Relaxed point defects in NiPd3Sb2 (Cmc21)

Each is one defect in a periodic cell, named by the atoms that it adds and removes. Nearby atoms may have rearranged, and its site needn't be the most stable one. Unless it was free, the lattice is the bulk crystal's, which may come from another functional.

One interstitial H atom (HNi6Pd18Sb12), relaxed in r2SCAN with the lattice free:
37
Lattice="3.5416 0.0015 -6.7059 10.6261 0.0048 0.0007 5.3091 -8.5472 0.0003" pbc="T T T"
Ni 12.206 -5.597 -6.698
Ni 15.931 -5.567 -6.69
Pd 10.64 -7.926 -6.321
Pd 14.114 -7.698 -6.293
Pd 17.773 -7.683 -6.309
Pd 8.881 -3.013 -5.673
Pd 5.316 -3.007 -5.619
Pd 12.389 -3.007 -5.64
Sb 7.145 -5.054 -5.043
Sb 14.123 -5.068 -4.984
Sb 3.53 -1.036 -4.964
Sb 7.114 -1.033 -4.972
Sb 10.632 -0.985 -4.977
Sb 10.634 -4.945 -4.806
Pd 8.97 -7.043 -4.194
Pd 12.296 -7.043 -4.159
Pd 15.955 -7.031 -4.197
Ni 7.124 -2.995 -3.376
Ni 14.114 -3.004 -3.366
Ni 10.66 -2.909 -3.297
Pd 5.322 -0.843 -2.972
Pd 8.856 -0.77 -2.943
Pd 12.41 -0.765 -2.943
Pd 7.127 -5.564 -2.393
Pd 14.192 -5.559 -2.301
Pd 10.58 -5.54 -2.19
Sb 15.942 -7.552 -1.653
Sb 5.309 -3.483 -1.681
Sb 8.876 -7.585 -1.648
Sb 12.397 -7.523 -1.594
Sb 8.869 -3.456 -1.609
Sb 12.408 -3.539 -1.575
Pd 3.543 -1.54 -0.82
Pd 7.083 -1.496 -0.815
Pd 10.65 -1.508 -0.812
H 7.106 -5.39 -0.591
Ni 5.534 -5.589 -0.022
